Relaxed structures from a DFT study of a Si dangling bond (backed by one Ge, one O and one Si) near the interface of HfO2/SiO2 on Si0.75Ge0.25(001) strained to Si

They can include metastable forms and reference structures, such as a clean host or a free molecule. Learned potentials proposed many of the starting structures, and made any amorphous part.

A reaction's end (Ge22H5Hf33O130Si100, net moment 1 μB), relaxed in HSE06:
290
Lattice="10.8885 0 0 0 10.8885 0 1.0626 -0.3853 38.1647" pbc="T T T"
O 2.836 2.762 0.108
Si 4.041 3.856 0.241
O 8.306 8.138 0.155
Si 9.472 9.267 0.216
Si 1.591 1.743 0.344
Si 1.993 7.064 0.302
Si 4.059 9.393 0.295
Si 7.199 6.984 0.415
Si 7.491 1.8 0.508
Si 9.125 3.565 0.51
Si 0.238 8.136 1.513
Si 8.507 0.048 1.646
Ge 2.819 0.057 1.562
Si 5.667 2.772 1.627
Si 3.061 5.508 1.644
Ge 5.577 8.181 1.642
Ge 8.291 5.389 1.75
Ge 0.056 2.751 1.776
Si 4.286 1.375 2.953
Ge 1.546 4.215 3.002
Si 9.801 6.79 2.971
Si 1.507 9.521 2.983
Ge 7.009 9.615 2.979
Si 6.902 4.091 3.148
Si 4.324 6.803 3.12
Si 9.754 1.29 3.185
Si 5.602 0.042 4.383
Ge 2.919 2.738 4.363
Si 8.334 2.713 4.431
Si 0.189 5.507 4.442
Si 2.901 8.2 4.375
Ge 8.392 8.159 4.353
Si 5.637 5.473 4.524
Si 0.246 10.842 4.479
Si 1.575 1.369 5.808
Si 6.963 1.37 5.757
Si 4.244 4.107 5.791
Si 9.72 4.096 5.782
Si 7.029 6.831 5.828
Si 1.552 6.857 5.757
Si 4.272 9.55 5.772
Si 9.728 9.52 5.78
Ge 8.342 0.005 7.138
Ge 5.599 2.72 7.149
Si 2.953 0.045 7.166
Si 11.082 2.734 7.159
Ge 2.889 5.484 7.161
Si 8.396 5.472 7.172
Ge 11.056 8.149 7.175
Si 5.643 8.196 7.165
Si 9.723 1.373 8.525
Si 1.523 4.108 8.546
Ge 6.985 4.123 8.546
Si 4.301 6.822 8.54
Ge 1.556 9.573 8.545
Si 4.276 1.374 8.588
Si 9.709 6.797 8.6
Si 6.993 9.536 8.56
Si 5.674 0.029 9.927
Si 11.019 0.008 9.91
Si 2.926 2.799 9.895
Si 5.609 5.473 9.941
Si 8.343 8.18 9.937
Ge 8.349 2.703 9.952
Si 11.081 5.448 9.951
Ge 2.949 8.175 9.953
Si 1.531 1.408 11.13
Si 9.691 4.119 11.291
Si 1.546 6.807 11.327
Si 6.963 6.831 11.28
Si 9.68 9.538 11.341
Si 4.36 9.562 11.283
Si 6.984 1.342 11.388
Si 4.278 4.122 11.351
Ge 2.937 0.108 12.489
Ge 11.045 2.672 12.562
Si 5.63 2.734 12.735
Si 2.961 5.548 12.713
Ge 8.31 5.475 12.688
Ge 5.67 8.193 12.746
Si 11.079 8.178 12.675
Si 8.321 -0.033 12.778
Ge 1.553 4.096 13.921
Si 1.626 9.6 13.861
Si 4.269 1.331 14.047
Si 9.744 1.304 14.048
Si 6.943 4.097 14.137
Si 9.724 6.853 14.072
Si 4.225 6.923 14.191
Ge 7.029 9.523 14.34
Si 2.637 2.492 15.225
Si 10.851 5.2 15.25
Si 0.526 0.179 15.286
Si 8.642 2.927 15.287
Si 3.257 8.803 15.328
Si 5.83 5.758 15.443
Si 5.053 10.433 15.37
Si 8.243 7.831 15.622
O 1.548 1.378 15.712
O 9.732 4.077 15.732
O 7.056 6.747 15.869
O 8.133 2.163 16.639
O 3.093 3.247 16.584
O 11.173 10.266 16.701
H 5.281 -0.022 16.778
O 2.497 8.741 16.808
O 5.136 5.395 16.872
H 2.057 6.021 16.924
O 8.898 8.051 17.117
H 2.741 6.191 17.166
Si 1.273 9.393 17.666
Si 7.856 2.698 18.138
Si 2.602 3.359 18.116
O 6.469 3.524 18.05
O 10.101 5.9 18.114
O 1.071 3.938 18.212
Si 5.32 4.632 18.273
Si 9.817 7.483 18.335
O 11.235 8.252 18.338
O 9.222 3.471 18.593
O 2.687 1.896 18.767
O 3.831 4.205 18.783
Si 10.512 4.468 18.777
O 1.935 10.273 18.848
O 7.477 1.492 19.118
O 5.953 5.55 19.448
Si 2.056 0.756 19.698
O 9.054 7.705 19.777
O 0.558 1.278 20.064
O 6.666 10.068 20.131
Si 7.532 0.539 20.407
O 10.704 4.699 20.352
O 9.124 0.248 20.61
O 2.916 0.565 21.043
Si 6.38 5.174 20.965
Si 10.383 1.024 21.224
O 7.821 4.526 21.253
Si 9.212 7.967 21.372
Hf 6 8.787 21.453
O 5.274 4.152 21.598
O 6.369 6.647 21.663
O 7.066 1.202 21.795
O 3.248 5.754 21.833
O 10.365 8.933 21.764
Hf 9.717 4.454 21.979
O 4.154 8.223 22.042
O 10.025 2.405 22.069
O 9.327 6.561 22.23
O 7.859 8.537 22.178
O 2.849 3.143 22.339
O 1.559 7.699 22.313
Si 3.885 4.364 22.359
O 11.032 0.269 22.503
Si 3.019 7.184 22.533
O 5.423 10.245 22.738
Hf 3.131 1.03 22.95
O 11.277 4.798 23.306
Hf 0.698 9.228 23.289
O 2.594 9.95 23.45
Hf 7.578 6.622 23.478
Hf 6.577 0.842 23.686
O 4.891 1.931 23.736
O 1.577 1.815 23.885
O 3.839 4.596 24.013
O 6.469 5.002 23.988
Hf 10.431 1.537 24.119
O 8.853 4.855 24.103
O 8.401 1.974 24.168
O 3.351 7.206 24.206
O 5.883 7.6 24.203
Hf 1.841 3.825 24.338
Hf 4.446 9.184 24.285
O 11.459 7.822 24.82
Hf 10.422 6.026 24.887
O 8.723 7.43 24.939
O 10.638 10.604 24.899
O 6.214 10.15 25.057
O 3.706 0.331 25.226
Hf 7.497 3.601 25.177
Hf 5.042 5.913 25.152
O 11.001 3.062 25.422
O 1.373 5.479 25.614
O 6.571 1.671 25.691
Hf 4.536 2.184 25.87
O 2.711 3.001 26.053
O 5.583 4.003 26.094
Hf 2.154 7.31 26.17
O 3.706 8.769 26.184
O 6.694 6.263 26.492
O 3.752 6.021 26.669
O 8.606 9.758 26.681
O 9.785 5.99 26.764
Hf 6.823 -0.252 26.917
Hf 8.299 7.572 26.94
O 1.454 0.765 27.019
O 1.279 9.113 27.033
Hf 10.525 10.418 26.951
O 7.983 3.747 27.072
Hf 3.017 10.464 27.07
O 9.926 1.447 27.203
Hf 0.935 2.703 27.321
O 4.689 0.889 27.508
O 6.502 8.816 27.724
Hf 6.509 4.91 28.059
O 1.939 6.892 28.226
O 9.974 7.926 28.178
O 7.258 1.131 28.344
O 10.384 3.906 28.362
Hf 8.871 2.489 28.541
O 2.239 3.776 28.481
O 4.907 3.672 28.629
Hf 3.376 5.46 28.653
O 8.024 6.166 28.705
Hf 9.956 5.85 28.905
O 5.215 6.389 29.008
O 2.771 9.708 29.033
O 10.62 10.319 29.031
Hf 0.831 8.502 29.137
Hf 5.593 1.873 29.364
O 0.919 1.859 29.52
O 7.296 3.456 29.57
Hf 5.766 8.326 29.552
O 5.402 10.477 29.811
O 3.728 1.5 30.059
O 11.062 6.928 30.271
O 9.265 1.861 30.429
Hf 2.354 2.962 30.363
O 2.891 5.097 30.536
O 7.377 8.208 30.536
Hf 10.891 0.476 30.743
Hf 3.606 10.358 30.683
O 9.541 4.637 30.916
O 0.903 9.348 31.044
O 4.411 8.475 31.058
O 5.853 2.485 31.406
Hf 7.928 3.23 31.56
O 1.945 0.836 31.762
O 1.063 3.676 31.825
Si 10.583 4.484 32.13
Si 7.714 8.399 32.101
O 3.51 3.378 32.221
O 7.073 4.912 32.246
Hf 11.161 7.855 32.303
O 9.88 0.086 32.438
O 2.398 7.204 32.421
O 9.172 7.836 32.358
O 7.467 9.942 32.485
Hf 2.517 5.178 32.618
Si 4.828 2.589 32.675
O 7.816 1.696 32.794
O 11.241 5.801 32.774
O 6.508 7.58 32.916
O 3.214 9.831 32.861
O 4.249 1.111 33.041
Si 8.412 0.237 33.088
O 4.733 5.944 33.103
Hf 4.056 7.944 33.124
Si 2.742 0.464 33.151
O 9.774 3.574 33.238
Si 6.38 5.931 33.252
O 5.425 3.301 34.014
O 11.184 8.702 34.098
O 1.918 0.774 34.466
O 2.442 5.192 34.578
O 8.264 0.055 34.711
O 7.187 5.834 34.666
Si 9.983 3.418 34.897
O 3.421 7.599 34.979
O 11.508 2.87 35.241
O 8.796 2.484 35.427
O 9.627 4.892 35.439
O 9.263 7.446 35.411
O 3.484 2.516 35.497
Si 5.108 2.775 35.54
Si 10.757 8.122 35.531
Si 1.953 1.941 35.6
Si 8.485 6.045 35.628
Si 2.444 6.439 35.602
Si 7.805 1.226 35.721
O 6.195 1.552 35.664
O 11.828 6.968 35.885
O 5.438 3.759 36.799
O 10.809 9.188 36.785
O 1.863 1.244 37.056
O 2.846 5.866 37.072
O 7.865 5.979 37.125
O 8.111 0.769 37.229
H 5.774 9.584 37.255
H 10.678 3.611 37.353
O 4.002 7.919 37.988

A reaction's end (Ge22H5Hf33O130Si100, net moment 1 μB), relaxed in HSE06:
290
Lattice="10.8885 0 0 0 10.8885 0 1.0626 -0.3853 38.1647" pbc="T T T"
O 2.835 2.762 0.104
Si 4.04 3.857 0.235
O 8.305 8.138 0.151
Si 9.471 9.268 0.212
Si 1.591 1.744 0.339
Si 1.992 7.065 0.298
Si 4.059 9.394 0.287
Si 7.198 6.985 0.41
Si 7.489 1.801 0.503
Si 9.124 3.565 0.502
Si 0.237 8.137 1.506
Si 8.506 0.049 1.64
Ge 2.819 0.057 1.555
Si 5.665 2.773 1.62
Si 3.061 5.509 1.637
Ge 5.575 8.181 1.634
Ge 8.291 5.389 1.742
Ge 0.054 2.751 1.769
Si 4.285 1.376 2.945
Ge 1.545 4.216 2.991
Si 9.8 6.79 2.962
Si 1.506 9.521 2.975
Ge 7.007 9.616 2.969
Si 6.902 4.091 3.14
Si 4.323 6.804 3.112
Si 9.753 1.29 3.178
Ge 8.389 8.159 4.341
Si 5.601 0.042 4.372
Ge 2.916 2.739 4.351
Si 8.333 2.713 4.423
Si 0.189 5.507 4.43
Si 2.9 8.2 4.365
Si 5.636 5.472 4.515
Si 0.245 10.842 4.471
Si 6.961 1.369 5.747
Si 1.553 6.856 5.745
Si 1.573 1.371 5.796
Si 4.242 4.105 5.779
Si 9.722 4.096 5.769
Si 7.028 6.832 5.816
Si 9.724 9.519 5.769
Si 4.271 9.55 5.76
Ge 8.34 0.005 7.128
Ge 5.594 2.715 7.137
Si 11.081 2.734 7.148
Ge 2.89 5.484 7.149
Si 2.951 0.046 7.151
Si 8.397 5.473 7.155
Ge 11.053 8.147 7.159
Si 5.643 8.198 7.152
Si 9.72 1.373 8.513
Si 1.525 4.107 8.532
Ge 6.986 4.121 8.521
Si 4.302 6.825 8.526
Ge 1.551 9.575 8.523
Si 4.272 1.367 8.579
Si 9.705 6.796 8.584
Si 6.989 9.536 8.551
Si 5.669 0.02 9.925
Si 11.018 0.005 9.894
Ge 8.338 2.699 9.934
Si 2.926 2.797 9.881
Si 11.076 5.445 9.93
Si 5.619 5.474 9.915
Ge 2.941 8.18 9.931
Si 8.346 8.188 9.924
Si 1.529 1.401 11.112
Si 4.296 4.122 11.318
Si 9.687 4.111 11.266
Si 1.537 6.815 11.294
Si 6.964 6.832 11.263
Si 9.679 9.545 11.334
Si 4.341 9.554 11.284
Si 6.975 1.34 11.38
Ge 2.938 0.122 12.491
Ge 11.023 2.645 12.533
Si 2.96 5.542 12.64
Si 5.638 2.744 12.728
Ge 8.326 5.488 12.661
Ge 5.665 8.184 12.737
Si 11.086 8.189 12.662
Si 8.303 -0.039 12.773
Ge 1.544 4.081 13.833
Si 1.626 9.614 13.859
Si 9.725 1.307 14.051
Si 4.266 1.356 14.051
Si 6.971 4.115 14.107
Si 9.729 6.861 14.053
Ge 7.006 9.517 14.352
Si 3.946 6.717 14.485
Si 2.615 2.523 15.207
Si 10.893 5.207 15.194
Si 0.518 0.192 15.281
Si 8.671 2.975 15.287
Si 3.251 8.841 15.346
Si 5.85 5.735 15.447
Si 5.045 10.459 15.38
H 3.008 6.038 15.478
Si 8.249 7.835 15.618
O 1.535 1.399 15.696
O 9.785 4.099 15.74
O 7.056 6.756 15.834
H 0.741 5.799 16.326
O 8.115 2.236 16.631
O 3.043 3.299 16.564
O 11.164 10.281 16.698
H 5.29 0.004 16.785
O 2.472 8.739 16.817
O 5.244 5.32 16.896
O 8.883 8.054 17.12
Si 1.253 9.402 17.669
Si 2.583 3.386 18.109
Si 7.872 2.68 18.165
O 6.452 3.449 18.2
O 1.067 3.99 18.228
O 10.039 5.913 18.179
Si 5.334 4.603 18.319
O 11.211 8.263 18.343
Si 9.788 7.501 18.358
O 9.23 3.463 18.62
O 2.659 1.911 18.738
O 3.819 4.218 18.779
Si 10.5 4.484 18.807
O 1.917 10.285 18.848
O 7.568 1.403 19.079
O 5.947 5.555 19.476
Si 2.043 0.775 19.685
O 9.031 7.753 19.798
O 11.433 1.29 20.062
O 6.682 10.043 20.138
Si 7.553 0.511 20.41
O 10.709 4.696 20.382
O 9.135 0.216 20.674
O 2.914 0.589 21.026
Si 6.383 5.166 20.987
Si 10.396 1.02 21.242
O 7.822 4.511 21.269
Si 9.202 7.977 21.397
Hf 6.002 8.773 21.462
O 5.273 4.144 21.613
O 6.377 6.64 21.684
O 7.053 1.207 21.771
O 3.249 5.753 21.843
O 10.358 8.934 21.802
Hf 9.714 4.451 22.001
O 4.156 8.218 22.05
O 10.034 2.399 22.088
O 9.317 6.559 22.234
O 7.854 8.54 22.212
O 2.839 3.147 22.343
O 1.561 7.698 22.323
Si 3.881 4.361 22.368
O 11.08 0.275 22.509
Si 3.02 7.182 22.543
O 5.428 10.24 22.735
Hf 3.121 1.032 22.939
O 11.279 4.803 23.321
Hf 0.707 9.228 23.305
O 2.606 9.952 23.448
Hf 7.581 6.624 23.499
Hf 6.577 0.845 23.669
O 4.882 1.922 23.728
O 1.586 1.818 23.907
O 3.84 4.59 24.023
O 6.47 4.999 23.997
Hf 10.438 1.537 24.129
O 8.855 4.858 24.118
O 8.404 1.97 24.166
O 3.353 7.203 24.215
O 5.883 7.599 24.218
Hf 4.451 9.188 24.291
Hf 1.842 3.828 24.351
O 11.466 7.82 24.834
Hf 10.426 6.026 24.902
O 10.641 10.6 24.902
O 8.733 7.433 24.953
O 6.221 10.155 25.051
O 3.709 0.326 25.237
Hf 7.497 3.597 25.183
Hf 5.043 5.91 25.16
O 10.999 3.063 25.431
O 1.376 5.478 25.63
O 6.568 1.673 25.681
Hf 4.533 2.181 25.865
O 2.712 3.002 26.066
O 5.584 4 26.103
Hf 2.16 7.31 26.181
O 3.71 8.77 26.191
O 6.699 6.261 26.497
O 3.757 6.019 26.678
O 8.609 9.757 26.685
O 9.786 5.988 26.777
Hf 6.828 -0.25 26.911
O 1.455 0.764 27.023
Hf 8.302 7.572 26.95
O 1.283 9.113 27.041
Hf 10.528 10.416 26.957
O 7.985 3.745 27.077
Hf 3.02 10.465 27.077
O 9.927 1.445 27.204
Hf 0.937 2.702 27.33
O 4.691 0.897 27.511
O 6.502 8.82 27.723
Hf 6.51 4.91 28.064
O 1.946 6.895 28.236
O 9.976 7.926 28.186
O 7.258 1.132 28.341
O 10.384 3.903 28.368
Hf 8.872 2.487 28.543
O 2.238 3.779 28.489
O 4.906 3.679 28.641
Hf 3.382 5.459 28.661
O 8.025 6.166 28.713
Hf 9.956 5.847 28.913
O 5.219 6.392 29.012
O 2.772 9.71 29.04
O 10.621 10.319 29.035
Hf 0.833 8.5 29.142
Hf 5.593 1.873 29.363
O 0.919 1.858 29.522
O 7.297 3.453 29.572
Hf 5.767 8.33 29.553
O 5.404 10.481 29.814
O 3.728 1.501 30.06
O 11.065 6.926 30.277
O 9.265 1.859 30.432
Hf 2.354 2.961 30.367
O 2.893 5.096 30.543
O 7.379 8.211 30.534
Hf 10.891 0.475 30.747
Hf 3.61 10.361 30.688
O 9.541 4.637 30.917
O 0.899 9.347 31.049
O 4.414 8.476 31.06
O 5.853 2.484 31.407
Hf 7.926 3.227 31.561
O 1.945 0.835 31.763
O 1.061 3.675 31.827
Si 10.581 4.483 32.131
Si 7.713 8.398 32.1
O 3.507 3.375 32.226
O 7.071 4.91 32.244
Hf 11.16 7.852 32.305
O 9.879 0.086 32.441
O 2.397 7.202 32.422
O 9.171 7.834 32.359
O 7.466 9.94 32.485
Hf 2.515 5.176 32.62
Si 4.828 2.587 32.674
O 7.813 1.694 32.796
O 11.24 5.799 32.779
O 6.507 7.578 32.913
O 3.212 9.829 32.864
O 4.25 1.107 33.04
Si 8.411 0.235 33.089
O 4.732 5.942 33.104
Hf 4.056 7.942 33.123
Si 2.742 0.462 33.152
O 9.77 3.572 33.237
Si 6.379 5.93 33.25
O 5.425 3.299 34.013
O 11.184 8.703 34.097
O 1.917 0.773 34.466
O 2.441 5.19 34.581
O 8.262 0.052 34.711
O 7.187 5.833 34.663
Si 9.98 3.417 34.896
O 3.42 7.598 34.979
O 11.506 2.87 35.238
O 8.793 2.483 35.427
O 9.625 4.891 35.437
O 9.263 7.446 35.409
O 3.482 2.516 35.495
Si 5.106 2.774 35.538
Si 10.756 8.122 35.529
Si 1.951 1.941 35.597
Si 8.485 6.045 35.624
Si 2.443 6.439 35.601
Si 7.802 1.224 35.719
O 6.192 1.55 35.664
O 11.827 6.969 35.885
O 5.436 3.761 36.794
O 10.807 9.19 36.782
O 1.86 1.244 37.053
O 2.844 5.865 37.071
O 7.863 5.979 37.121
O 8.108 0.766 37.227
H 5.773 9.584 37.247
H 10.678 3.612 37.347
O 4 7.92 37.981
